Relaxed structures from a DFT study of the aqueous cleavage of the Ti-N bond of Ti(OH)3-NH2 (a cluster model of the oxidised surface of a nitride of Ti) by HO2⁻ (keeping its O-O bond); 3 further explicit waters

They can include metastable forms and fragments. Learned potentials proposed many of the starting structures.

The reactants' complex (12 H, 1 N, 8 O and 1 Ti atoms, charge -1, singlet), relaxed in B3LYP-D4 in a continuum of water:
22
pbc="F F F"
O -1.219 0.454 1.316
Ti 0.727 0.135 1.351
O 1.129 1.977 0.918
O 1.306 -0.066 2.909
N -0.054 -1.966 1.079
O -1.597 0.326 -1.908
O -2.339 -0.372 -0.885
O -0.551 2.832 -1.067
O 0.608 -1.123 -2.236
O 1.952 -0.534 -0.029
H -1.452 1.386 1.442
H 1.347 2.578 1.645
H -0.789 -0.255 -2.044
H -0.768 -2.207 1.769
H -0.485 -2.078 0.157
H 0.686 -2.667 1.149
H -0.949 1.98 -1.342
H 0.068 2.58 -0.338
H 0.453 -2.079 -2.219
H 1.153 -0.927 -1.415
H 2.694 0.056 -0.226
H -1.919 -0.03 -0.025

The products' complex (12 H, 1 N, 8 O and 1 Ti atoms, charge -1, singlet), relaxed in B3LYP-D4 in a continuum of water:
22
pbc="F F F"
O 0.146 0.636 1.292
Ti 1.335 -0.591 1.023
O 2.091 -0.091 -0.708
O 2.778 -0.292 2.228
N -0.474 2.332 -0.696
O 0.663 -2.262 0.288
O 0.647 -2.236 1.766
O -2.472 0.123 1.098
O -1.683 -1.646 -0.94
O -0.045 0.123 -2.414
H -0.865 -1.948 -0.464
H 2.66 -0.755 -1.125
H 3.369 -1.028 2.449
H 0.189 3.1 -0.834
H -0.213 1.755 0.165
H -1.42 2.714 -0.602
H -2.76 -0.38 1.873
H -1.5 0.302 1.249
H -0.689 -0.496 -1.998
H -2.102 -1.042 -0.287
H -0.428 1.672 -1.505
H 0.772 0.012 -1.859

An intermediate (12 H, 1 N, 8 O and 1 Ti atoms, charge -1, singlet), relaxed in B3LYP-D4 in a continuum of water:
22
pbc="F F F"
O -0.387 1.51 -1.51
Ti 0.408 -0.27 -1.358
O -1.238 -1.215 -1.083
O 1.076 -0.621 -2.845
N 1.356 -1.942 -0.214
O 1.683 0.637 -0.069
O 1.778 2.083 -0.184
O -2.276 1.937 0.454
O 0.692 0.214 2.392
O -1.835 -0.665 1.55
H -0.594 1.842 -2.396
H -1.355 -2.105 -1.446
H 1.03 -1.969 0.756
H 2.377 -1.882 -0.182
H 1.121 -2.847 -0.627
H 0.953 2.269 -0.705
H -2.229 1.07 0.912
H -1.62 1.838 -0.277
H 0.583 1.077 2.818
H 1.088 0.413 1.498
H -1.661 -0.97 0.626
H -0.949 -0.403 1.891
